Relaxed structures: Pnma NdScO3(100) on I-42d CuGaSe2(110)

2 cells of NdScO3(100) on 2 of CuGaSe2(110), with [010] along [1-10]; the film is strained by −0.9% and −1.1% in the plane and +0.6% along its normal. The learned potential PET-MAD placed the film on the substrate, for up to three pairs of terminations. DFT then relaxed up to 6 Å on each side of the interface, with the rest of the substrate held and the rest of the film rigid, and the same atoms of each slab alone.

The interface (24 Cu, 24 Ga, 28 Nd, 84 O, 28 Sc and 48 Se atoms), relaxed in r2SCAN+rVV10:
236
Lattice="4.6083 6.4309 0 -8.9742 6.4309 0 0 0 57.6" pbc="T T F"
Se -3.401 2.473 7.145
Se -5.584 8.904 7.145
Se -7.938 5.701 7.487
Se -1.146 5.7 7.487
Cu -1.494 3.41 8.09
Ga -5.898 6.819 8.065
Ga 0.893 6.819 8.065
Cu -3.676 9.841 8.09
Cu -6.474 9.459 9.287
Cu 0.317 9.459 9.287
Se 0.098 2.423 9.499
Se -4.485 5.522 9.495
Se 2.306 5.522 9.495
Ga -2.25 6.434 9.484
Ga 4.541 6.435 9.484
Se -2.085 8.853 9.499
Cu -5.586 6.423 11.44
Cu 1.205 6.423 11.44
Se -5.537 8.832 11.431
Se 1.254 8.832 11.431
Ga -1.067 3.226 11.455
Se -7.863 5.647 11.475
Se -1.071 5.647 11.475
Ga -3.25 9.657 11.455
Cu 0 0 13.433
Se 0.021 2.399 13.449
Ga -4.487 3.215 13.433
Ga 2.304 3.215 13.433
Se -4.448 5.639 13.418
Se 2.343 5.639 13.418
Cu -2.183 6.431 13.433
Se -2.161 8.83 13.449
Se -3.356 2.424 15.427
Cu -1.091 3.215 15.411
Se -1.07 5.615 15.396
Ga -5.579 6.431 15.411
Ga 1.213 6.431 15.411
Se -5.539 8.855 15.427
Cu -3.274 9.646 15.411
Se -3.253 12.045 15.396
Ga 0 0 17.389
Se 0.039 2.424 17.374
Cu -4.487 3.215 17.389
Cu 2.304 3.215 17.389
Se -4.466 5.615 17.404
Se 2.326 5.615 17.404
Ga -2.183 6.431 17.389
Se -2.144 8.855 17.374
Ga -1.091 3.215 19.367
Se -7.843 5.639 19.382
Se -1.052 5.639 19.382
Cu -5.579 6.431 19.367
Cu 1.213 6.431 19.367
Se -5.557 8.83 19.352
Se 1.234 8.83 19.352
Ga -3.274 9.646 19.367
Cu 0 0 21.345
Ga -4.487 3.215 21.345
Ga 2.304 3.215 21.345
Se -4.448 5.639 21.33
Se 2.343 5.639 21.33
Cu -2.183 6.431 21.345
Se 0.021 2.399 21.36
Se -2.161 8.83 21.36
Se -3.356 2.424 23.338
Cu -1.091 3.215 23.323
Se -1.07 5.615 23.308
Ga -5.579 6.431 23.323
Ga 1.213 6.431 23.323
Se -5.539 8.855 23.338
Cu -3.274 9.646 23.323
Se -3.253 12.045 23.308
Se 0.069 2.412 25.238
Cu 2.312 3.254 25.296
Se -4.458 5.594 25.299
Ga -2.179 6.428 25.311
Se -2.145 8.852 25.285
Cu 0.116 9.632 25.306
Ga -4.376 12.844 25.309
Se 2.303 5.641 25.35
Ga -1.086 3.212 27.192
Cu -5.575 6.399 27.239
Se -5.535 8.798 27.223
Se -7.846 5.631 27.306
Se -1.061 5.638 27.314
Se 1.242 8.797 27.26
Ga -3.248 9.636 27.294
Cu 1.231 6.381 27.404
Se -0.082 2.413 29.199
Ga -4.292 3.453 29.184
Ga -6.716 9.535 29.167
Se -4.617 5.792 29.31
Cu -2.267 6.342 29.273
Se -2.079 8.859 29.298
Cu -4.371 12.824 29.271
Se 2.289 5.556 29.392
O -3.605 2.821 30.825
O -6.016 8.928 30.81
O -1.456 5.63 31.015
O -8.003 5.966 31.009
Nd 0.492 6.875 31.546
Nd -3.916 10.144 31.545
Sc -0.54 0.415 32.065
O 0.14 2.323 32.12
Sc 1.696 3.597 32.115
Sc -5.049 3.679 32.126
Sc -2.798 6.765 32.063
Nd -1.708 3.639 32.214
Nd -6.22 6.875 32.217
O 3.305 4.906 32.34
O -4.356 5.532 32.33
O -1.25 8.184 32.255
O 0.553 5.017 33.044
O 2.304 7.509 32.988
O -3.976 8.245 32.992
O -2.169 10.711 33.048
O -4.045 3.288 33.782
O -2.137 5.996 33.809
O -8.535 6.546 33.798
O -6.65 9.136 33.764
O -1.264 3.324 34.592
Nd 2.803 5.285 34.597
O -5.77 6.55 34.627
Nd -1.694 8.474 34.573
Sc -5.028 8.463 34.845
Sc -0.547 5.247 34.865
Sc 1.761 8.445 34.851
Sc -2.735 11.667 34.863
O 0.15 7.18 35.129
O -4.355 10.399 35.136
Nd 0.592 1.985 35.202
Nd -3.906 5.218 35.163
O 1.041 4.615 36.032
O 2.877 7.155 36.02
O -3.45 7.827 36.02
O -1.627 10.352 36.021
O -3.475 3.01 36.61
O -1.698 5.542 36.603
O -7.962 6.225 36.61
O -6.185 8.758 36.603
Nd 0.669 6.804 37.45
Nd -3.818 10.019 37.45
O 0.12 2.311 37.549
O -4.367 5.526 37.549
Sc 1.703 3.626 37.776
Sc -2.784 6.842 37.776
Sc 4.009 6.841 37.777
Sc -0.478 10.056 37.777
O 3.284 4.942 38.005
O -1.203 8.157 38.005
Nd -1.749 3.667 38.098
Nd -6.236 6.882 38.098
O 0.611 4.93 38.939
O 2.397 7.462 38.937
O -3.876 8.145 38.939
O -2.09 10.677 38.937
O -3.936 3.321 39.525
O -2.152 5.85 39.526
O -8.423 6.536 39.525
O -6.639 9.065 39.526
Nd 2.797 5.276 40.368
Nd -1.69 8.491 40.368
O -1.262 3.335 40.458
O -5.749 6.551 40.458
Sc -0.54 5.236 40.687
Sc 1.764 8.45 40.688
Sc -5.027 8.451 40.687
Sc -2.723 11.665 40.688
O 0.181 7.135 40.917
O -4.306 10.351 40.917
Nd 0.609 1.98 41.014
Nd -3.878 5.195 41.014
O 1.072 4.621 41.855
O 2.853 7.147 41.859
O -3.415 7.836 41.855
O -1.634 10.362 41.859
O -3.475 3.01 42.438
O -1.698 5.542 42.431
O -7.962 6.225 42.438
O -6.185 8.758 42.431
Nd 0.669 6.804 43.278
Nd -3.818 10.019 43.278
O 0.12 2.311 43.377
O -4.367 5.526 43.377
Sc 1.703 3.626 43.605
Sc -2.784 6.842 43.605
Sc 4.009 6.841 43.606
Sc -0.478 10.056 43.606
O 3.284 4.942 43.834
O -1.203 8.157 43.834
Nd -1.749 3.667 43.927
Nd -6.236 6.882 43.927
O 0.611 4.93 44.767
O 2.397 7.462 44.765
O -3.876 8.145 44.767
O -2.09 10.677 44.765
O -3.936 3.321 45.353
O -2.152 5.85 45.354
O -8.423 6.536 45.353
O -6.639 9.065 45.354
Nd 2.796 5.27 46.203
Nd -1.691 8.486 46.203
O -1.249 3.304 46.383
O -5.736 6.519 46.383
Sc -0.553 5.247 46.551
Sc 1.743 8.447 46.552
Sc -5.04 8.462 46.551
Sc -2.744 11.662 46.552
O 0.167 7.152 46.758
O -4.32 10.367 46.758
Nd 0.641 1.946 46.893
Nd -3.846 5.161 46.893
O 1.05 4.553 47.689
O 2.916 7.15 47.69
O -3.437 7.768 47.689
O -1.571 10.366 47.69
O -3.549 2.993 48.289
O -1.702 5.578 48.283
O -8.036 6.208 48.289
O -6.189 8.793 48.283
Nd 0.596 6.847 49.273
Nd -3.891 10.063 49.273
O 0.276 2.209 49.438
Sc 1.634 3.781 49.427
O -4.211 5.424 49.438
Sc 3.835 6.846 49.429
Sc -2.853 6.996 49.427
Sc -0.652 10.062 49.429
Nd -1.641 3.583 49.742
Nd -6.128 6.799 49.742
O 3.26 4.936 49.796
O -1.227 8.151 49.796
O 0.208 4.832 50.388
O 2.378 7.858 50.386
O -4.279 8.048 50.388
O -2.109 11.073 50.386

The strained slab of Pnma NdScO3(100) alone (28 Nd, 84 O and 28 Sc atoms), relaxed in r2SCAN+rVV10:
140
Lattice="4.6083 6.4309 0 -8.9742 6.4309 0 0 0 33.6" pbc="T T F"
O -3.46 2.623 7.187
O -1.319 5.612 7.187
O -7.947 5.839 7.187
O -5.806 8.828 7.187
O 0.088 2.342 7.745
O -4.399 5.557 7.745
Nd 0.517 6.902 7.853
Nd -3.971 10.118 7.853
Sc -0.434 0.415 8.106
Sc 1.744 3.457 8.104
Sc -4.921 3.631 8.106
Sc -2.743 6.672 8.104
O 3.148 5.016 8.161
O -1.339 8.231 8.162
Nd -1.698 3.622 8.313
Nd -6.185 6.838 8.314
O 0.632 4.925 9.242
O 2.428 7.428 9.241
O -3.856 8.14 9.241
O -2.059 10.643 9.241
O -3.994 3.353 9.851
O -2.183 5.885 9.85
O -8.481 6.568 9.851
O -6.67 9.101 9.85
Nd 2.73 5.313 10.603
Nd -1.757 8.528 10.603
O -1.222 3.283 10.725
O -5.71 6.499 10.725
Sc -0.544 5.223 10.958
Sc -5.031 8.439 10.958
Sc 1.77 8.444 10.959
Sc -2.717 11.659 10.959
O 0.117 7.191 11.132
O -4.371 10.406 11.132
Nd 0.605 1.97 11.339
Nd -3.882 5.185 11.339
O 2.837 7.123 12.15
O 1.041 4.639 12.157
O -3.446 7.855 12.157
O -1.651 10.339 12.15
O -3.481 3.005 12.719
O -1.704 5.537 12.712
O -7.969 6.22 12.719
O -6.191 8.753 12.712
Nd 0.662 6.799 13.559
Nd -3.825 10.014 13.559
O 0.114 2.306 13.657
O -4.373 5.521 13.657
Sc 1.697 3.621 13.885
Sc -2.79 6.837 13.885
Sc 4.003 6.836 13.886
Sc -0.485 10.051 13.886
O 3.278 4.937 14.114
O -1.209 8.152 14.114
Nd -1.755 3.662 14.207
Nd -6.242 6.877 14.207
O 0.605 4.925 15.048
O 2.39 7.457 15.046
O -3.882 8.14 15.048
O -2.097 10.672 15.046
O -3.942 3.316 15.633
O -2.159 5.845 15.634
O -8.429 6.531 15.633
O -6.646 9.06 15.634
Nd 2.791 5.271 16.477
Nd -1.696 8.486 16.477
O -1.269 3.331 16.567
O -5.756 6.546 16.567
Sc -0.546 5.231 16.795
Sc -5.033 8.446 16.795
Sc 1.758 8.445 16.797
Sc -2.729 11.661 16.797
O 0.175 7.13 17.025
O -4.312 10.346 17.025
Nd 0.602 1.975 17.123
Nd -3.885 5.19 17.123
O 1.066 4.616 17.964
O 2.847 7.142 17.968
O -3.421 7.831 17.964
O -1.64 10.357 17.968
O -3.481 3.005 18.547
O -1.704 5.537 18.54
O -7.969 6.22 18.547
O -6.191 8.753 18.54
Nd 0.662 6.799 19.387
Nd -3.825 10.014 19.387
O 0.114 2.306 19.485
O -4.373 5.521 19.485
Sc 1.697 3.621 19.713
Sc -2.79 6.837 19.713
Sc 4.003 6.836 19.714
Sc -0.485 10.051 19.714
O 3.278 4.937 19.942
O -1.209 8.152 19.942
Nd -1.755 3.662 20.035
Nd -6.242 6.877 20.035
O 0.605 4.925 20.876
O 2.39 7.457 20.874
O -3.882 8.14 20.876
O -2.097 10.672 20.874
O -3.942 3.316 21.462
O -2.159 5.845 21.463
O -8.429 6.531 21.462
O -6.646 9.06 21.463
Nd 2.789 5.266 22.311
Nd -1.698 8.481 22.311
O -1.255 3.299 22.492
O -5.742 6.514 22.492
Sc -0.56 5.242 22.66
Sc 1.737 8.442 22.66
Sc -5.047 8.457 22.66
Sc -2.75 11.657 22.66
O 0.161 7.147 22.867
O -4.326 10.363 22.867
Nd 0.635 1.941 23.001
Nd -3.852 5.156 23.001
O 1.044 4.548 23.798
O 2.91 7.145 23.799
O -3.444 7.763 23.798
O -1.577 10.361 23.799
O -3.555 2.988 24.398
O -1.708 5.573 24.392
O -8.042 6.203 24.398
O -6.195 8.788 24.392
Nd 0.59 6.842 25.382
Nd -3.897 10.058 25.382
O 0.27 2.204 25.547
Sc 1.628 3.776 25.536
O -4.217 5.419 25.547
Sc 3.829 6.841 25.538
Sc -2.859 6.991 25.536
Sc -0.658 10.057 25.538
Nd -1.647 3.579 25.851
O 3.253 4.931 25.905
Nd -6.134 6.794 25.851
O -1.234 8.146 25.905
O 0.202 4.827 26.497
O 2.371 7.853 26.495
O -4.285 8.043 26.497
O -2.116 11.068 26.495
